Relaxed point defects in FeCoNi3 (P4/mmm)

Each is one defect in a periodic cell, named by the atoms that it adds and removes. Nearby atoms may have rearranged, and its site needn't be the most stable one. Unless it was free, the lattice is the bulk crystal's, which may come from another functional.

One Ni vacancy (Co32Fe32Ni95, net moment 223 μB), relaxed in r2SCAN:
159
Lattice="6.9929 6.9929 0 0 13.9857 0 13.9857 13.9857 17.6896" pbc="T T T"
Ni 3.512 3.512 0
Ni 1.748 5.242 0
Ni 5.245 5.245 0
Ni 0.003 6.995 0
Ni 3.494 6.995 0
Ni 6.978 6.978 0
Ni 1.748 8.741 0
Ni 5.247 8.741 0
Ni 0.003 10.487 0
Ni 3.494 10.487 0
Ni 6.978 10.505 0
Ni 1.748 12.24 0
Ni 5.245 12.238 0
Ni 3.512 13.97 0
Ni 5.242 15.734 0
Co 1.748 3.465 1.699
Co 7.025 8.741 1.699
Co 1.748 14.017 1.699
Co 3.465 15.734 1.699
Co 3.499 5.248 1.754
Co 1.748 6.994 1.755
Co 5.241 6.99 1.754
Co 3.495 8.741 1.755
Co 1.748 10.488 1.755
Co 5.241 10.492 1.754
Co 3.499 12.234 1.754
Co 6.99 12.241 1.754
Co 5.248 13.983 1.754
Co 6.994 15.734 1.755
Co 5.248 17.485 1.754
Co 6.99 19.227 1.754
Fe 3.493 3.493 3.514
Fe 3.497 6.993 3.526
Fe 6.996 6.996 3.514
Fe 3.497 10.49 3.526
Fe 6.996 10.486 3.514
Fe 3.493 13.989 3.514
Fe 6.993 13.985 3.526
Fe 6.993 17.483 3.526
Ni 5.245 5.245 3.571
Ni 5.253 8.741 3.562
Ni 8.741 8.741 3.551
Ni 5.245 12.238 3.571
Ni 8.741 12.229 3.562
Ni 5.236 15.734 3.562
Ni 8.741 15.734 3.571
Ni 8.741 19.239 3.562
Ni 5.247 6.994 5.317
Ni 6.996 8.741 5.316
Ni 5.247 10.488 5.317
Ni 8.741 10.486 5.316
Ni 6.994 12.235 5.317
Ni 10.488 12.235 5.317
Ni 5.242 13.987 5.317
Ni 8.741 13.984 5.318
Ni 6.991 15.734 5.318
Ni 10.491 15.734 5.318
Ni 5.242 17.481 5.317
Ni 8.741 17.484 5.318
Ni 6.994 19.233 5.317
Ni 10.488 19.233 5.317
Ni 8.741 20.981 5.316
Ni 10.486 22.727 5.316
Fe 6.993 6.993 7.074
Ni 8.741 8.741 7.081
Fe 6.993 10.489 7.074
Fe 10.489 10.489 7.074
Ni 8.741 12.236 7.08
Ni 12.238 12.238 7.08
Fe 6.992 13.985 7.074
Fe 10.49 13.985 7.074
Ni 8.741 15.734 7.08
Ni 12.239 15.734 7.08
Fe 6.992 17.483 7.074
Fe 10.49 17.483 7.074
Ni 8.741 19.231 7.08
Ni 12.238 19.23 7.08
Fe 10.489 20.979 7.074
Ni 12.236 22.727 7.08
Ni 6.993 8.741 8.845
Ni 8.741 10.489 8.845
Ni 6.993 12.237 8.845
Ni 10.49 12.237 8.845
Ni 8.741 13.986 8.845
Ni 12.238 13.985 8.845
Ni 6.993 15.734 8.845
Ni 10.489 15.734 8.845
Ni 8.741 17.482 8.845
Ni 12.238 17.483 8.845
Ni 6.993 19.231 8.845
Ni 10.49 19.231 8.845
Ni 8.741 20.979 8.845
Ni 12.237 20.978 8.845
Ni 10.489 22.727 8.845
Ni 12.237 24.475 8.845
Ni 8.741 8.741 10.609
Fe 10.489 10.489 10.616
Ni 8.741 12.236 10.609
Ni 12.238 12.238 10.61
Fe 10.49 13.985 10.616
Fe 13.986 13.986 10.616
Ni 8.741 15.734 10.61
Ni 12.239 15.734 10.609
Fe 10.49 17.483 10.616
Fe 13.986 17.482 10.616
Ni 8.741 19.231 10.609
Ni 12.238 19.23 10.61
Fe 10.489 20.979 10.616
Fe 13.985 20.978 10.616
Ni 12.236 22.727 10.609
Fe 13.985 24.476 10.616
Ni 10.488 12.235 12.372
Ni 12.24 13.987 12.372
Ni 10.491 15.734 12.371
Ni 13.989 15.734 12.374
Ni 12.24 17.481 12.372
Ni 15.734 17.479 12.374
Ni 10.488 19.233 12.372
Ni 13.987 19.228 12.372
Ni 12.235 20.979 12.372
Ni 15.734 20.977 12.371
Ni 10.486 22.727 12.374
Ni 13.984 22.727 12.371
Ni 12.235 24.474 12.372
Ni 15.734 24.477 12.371
Ni 13.987 26.226 12.372
Ni 15.734 27.974 12.374
Ni 12.238 12.238 14.118
Ni 12.246 15.734 14.127
Ni 15.734 15.734 14.139
Ni 12.238 19.23 14.118
Ni 15.734 19.222 14.127
Ni 12.229 22.727 14.127
Ni 15.734 22.727 14.118
Ni 15.734 26.232 14.127
Fe 13.989 13.989 14.175
Fe 13.989 17.479 14.175
Fe 17.479 17.479 14.175
Fe 13.985 20.978 14.164
Fe 17.483 20.978 14.164
Fe 13.985 24.475 14.164
Fe 17.483 24.475 14.164
Fe 17.479 27.975 14.175
Co 13.983 19.234 15.936
Co 17.485 19.234 15.936
Co 15.734 20.98 15.935
Co 19.227 20.976 15.936
Co 13.987 22.727 15.935
Co 17.481 22.727 15.935
Co 15.734 24.474 15.935
Co 19.227 24.478 15.936
Co 13.983 26.219 15.936
Co 17.485 26.219 15.936
Co 19.234 27.969 15.936
Co 19.234 31.471 15.936
Co 14.017 15.734 15.99
Co 15.734 17.45 15.99
Co 15.734 28.003 15.99
Co 17.45 29.72 15.99
